Relaxed structures: Al0.375Ga0.625N/In0.125Al0.875N on AlN(0001)

Each layer is strained to the substrate's lattice, and an alloy is one quasirandom cell.

A superlattice of the two layers (Al28Ga16In4N48), relaxed in r2SCAN:
96
Lattice="6.204 0 0 -3.102 5.3728 0 0 0 30.8125" pbc="T T T"
N 3.103 3.579 0.545
N 1.528 0.888 0.619
N 4.677 0.889 0.615
N 0 3.534 0.849
Al -0.001 1.747 1.305
Ga 3.104 1.787 1.27
Ga -1.578 4.471 1.342
Ga 1.579 4.472 1.338
N -0.002 1.798 3.203
N 3.106 1.784 3.214
N -1.531 4.445 3.279
N 1.534 4.448 3.271
Ga 1.549 0.889 3.886
Ga 4.657 0.886 3.896
Al 0.004 3.556 3.861
Ga 3.101 3.564 3.922
N 1.556 0.891 5.815
N 4.652 0.852 5.837
N 0.037 3.588 5.767
N 3.071 3.586 5.857
Ga 0.001 1.79 6.465
Ga 3.106 1.779 6.497
Ga -1.537 4.466 6.463
Al 1.543 4.467 6.455
N 1.577 4.496 8.346
N 0.001 1.753 8.401
N 3.102 1.784 8.445
N -1.576 4.496 8.406
Al 1.546 0.895 9.018
Al 4.659 0.887 9.006
Ga 0.007 3.58 9.019
Al 3.096 3.587 8.984
N 1.509 0.918 10.901
N 4.694 0.915 10.894
N 3.098 3.595 10.856
N 0.002 3.547 10.951
Ga 3.103 1.801 11.524
Al -0.002 1.792 11.569
Ga -1.561 4.482 11.558
Ga 1.558 4.483 11.565
N -0.002 1.841 13.474
N 3.102 1.813 13.452
N -1.529 4.463 13.498
N 1.527 4.464 13.502
Ga 1.563 0.905 14.118
Ga 4.639 0.905 14.121
Al -0.002 3.605 14.125
Ga 3.102 3.586 14.165
N 1.677 0.849 16.042
N 4.526 0.85 16.044
N -0.001 3.732 16.01
N 3.101 3.583 16.128
Al 3.101 1.793 16.737
Al -1.552 4.502 16.686
Al 1.551 4.502 16.686
In -0.001 1.801 16.763
N -1.667 4.568 18.57
N 1.665 4.568 18.57
N 3.101 1.796 18.674
N -0.001 1.673 18.848
Al 1.564 0.887 19.341
Al 4.639 0.887 19.341
Al 3.101 3.608 19.26
In -0.001 3.647 19.394
N 1.561 0.876 21.245
N 4.642 0.876 21.244
N 3.101 3.588 21.185
N -0.001 3.58 21.485
Al 3.101 1.797 21.836
Al -0.001 1.755 21.894
Al -1.58 4.478 21.905
Al 1.578 4.478 21.905
N 3.101 1.806 23.719
N -0.001 1.775 23.791
N -1.578 4.477 23.773
N 1.577 4.477 23.773
Al -0.001 3.599 24.338
Al 1.573 0.892 24.354
Al 4.63 0.892 24.354
Al 3.101 3.572 24.396
N 1.683 0.839 26.209
N 4.521 0.839 26.209
N 0 3.723 26.222
N 3.102 3.57 26.292
In 0 1.782 26.94
Al 3.102 1.781 26.922
Al -1.555 4.495 26.874
Al 1.554 4.495 26.874
N -1.668 4.562 28.759
N 1.667 4.562 28.759
N 3.102 1.786 28.861
N 0 1.665 29.021
Al 3.102 3.599 29.441
Al 1.561 0.881 29.528
Al 4.643 0.882 29.527
In 0 3.639 29.578

A superlattice of the two layers (Al29Ga16In3N48), relaxed in r2SCAN:
96
Lattice="6.204 0 0 -3.102 5.3728 0 0 0 30.8125" pbc="T T T"
N -0.002 1.804 0.636
N 3.105 1.788 0.59
N 1.535 4.451 0.647
N -1.534 4.448 0.655
Ga 1.555 0.889 1.289
Ga 4.65 0.885 1.301
Al 0.003 3.569 1.267
Ga 3.1 3.567 1.32
N 1.558 0.89 3.224
N 4.649 0.85 3.246
N 0.036 3.592 3.179
N 3.07 3.587 3.261
Ga 0.001 1.79 3.874
Ga 3.105 1.78 3.911
Ga -1.539 4.465 3.879
Al 1.544 4.466 3.87
N 0.002 1.748 5.819
N -1.579 4.492 5.829
N 1.58 4.491 5.768
N 3.102 1.782 5.867
Al 1.547 0.891 6.444
Al 4.659 0.883 6.43
Ga 0.007 3.576 6.442
Al 3.096 3.582 6.419
N 1.512 0.909 8.335
N 4.693 0.906 8.323
N 3.099 3.587 8.302
N 0.002 3.541 8.379
Al -0.002 1.785 8.996
Ga 3.105 1.789 8.971
Ga -1.554 4.474 9.005
Ga 1.554 4.478 9.008
N -0.003 1.831 10.896
N 3.106 1.793 10.91
N -1.518 4.454 10.957
N 1.519 4.458 10.953
Ga 1.549 0.902 11.567
Ga 4.656 0.899 11.583
Al 0.003 3.574 11.587
Ga 3.101 3.577 11.596
N 1.561 0.905 13.504
N 4.647 0.866 13.528
N 0.037 3.6 13.501
N 3.071 3.59 13.537
Ga 0.001 1.782 14.169
Ga 3.104 1.791 14.212
Ga -1.556 4.484 14.162
Al 1.561 4.485 14.154
N 1.67 4.551 16.032
N 0.003 1.658 16.1
N -1.665 4.551 16.097
N 3.103 1.792 16.191
Al 3.097 3.602 16.748
Al 1.542 0.893 16.771
Al 4.665 0.885 16.757
In 0.013 3.591 16.818
N 1.541 0.897 18.683
N 4.66 0.893 18.675
N 3.096 3.596 18.659
N -0.001 3.585 18.92
Al 3.101 1.8 19.276
Al -1.58 4.491 19.347
Al -0.003 1.771 19.366
Al 1.574 4.491 19.353
N 3.101 1.808 21.169
N -1.575 4.488 21.223
N 1.572 4.489 21.227
N -0.002 1.785 21.26
Al 1.573 0.899 21.817
Al 4.628 0.9 21.82
Al -0.002 3.61 21.803
Al 3.101 3.579 21.843
N 1.68 0.846 23.677
N 4.521 0.846 23.679
N 3.1 3.575 23.748
N -0.002 3.73 23.692
Al -1.559 4.501 24.342
Al 1.556 4.501 24.342
In -0.001 1.789 24.419
Al 3.1 1.789 24.391
N -1.674 4.565 26.231
N 1.671 4.564 26.231
N 3.1 1.793 26.339
N -0.001 1.667 26.508
Al 3.101 3.603 26.936
Al 1.563 0.882 27.01
Al 4.639 0.882 27.008
In -0.002 3.646 27.046
N 1.561 0.868 28.92
N 4.641 0.868 28.917
N 3.102 3.582 28.874
N -0.001 3.575 29.138
Al 3.102 1.785 29.515
Al -0.002 1.754 29.557
Al -1.571 4.47 29.589
Al 1.569 4.471 29.585
